Relaxed crystal structures

Eu2BeSi3 (P63/mmc), relaxed in r2SCAN:
{"group": "P6_3/mmc", "cell": {"a": 3.99, "c": 17.635}, "sites": [["Eu", "4e", 0, 0, 0.1297], ["Be", "2c", "1/3", "2/3", 0.25], ["Si", "2d", "1/3", "2/3", 0.75], ["Si", "4f", "1/3", "2/3", 0.015]]}

RuBe5 (F-43m), relaxed in r2SCAN:
{"group": "F-43m", "cell": {"a": 5.941}, "sites": [["Ru", "4a", 0, 0, 0], ["Be", "4c", 0.25, 0.25, 0.25], ["Be", "16e", 0.626, 0.626, 0.626]]}

LaBe2Ge2 (I4/mmm), relaxed in r2SCAN:
{"group": "I4/mmm", "cell": {"a": 4.037, "c": 10.531}, "sites": [["La", "2a", 0, 0, 0], ["Be", "4d", 0, 0.5, 0.25], ["Ge", "4e", 0, 0, 0.3666]]}

LaBeGe (P63/mmc), relaxed in r2SCAN:
{"group": "P6_3/mmc", "cell": {"a": 4.043, "c": 8.891}, "sites": [["La", "2a", 0, 0, 0], ["Be", "2c", "1/3", "2/3", 0.25], ["Ge", "2d", "1/3", "2/3", 0.75]]}

AcBeGe (P63/mmc), relaxed in r2SCAN:
{"group": "P6_3/mmc", "cell": {"a": 4.123, "c": 9.335}, "sites": [["Ac", "2a", 0, 0, 0], ["Be", "2c", "1/3", "2/3", 0.25], ["Ge", "2d", "1/3", "2/3", 0.75]]}
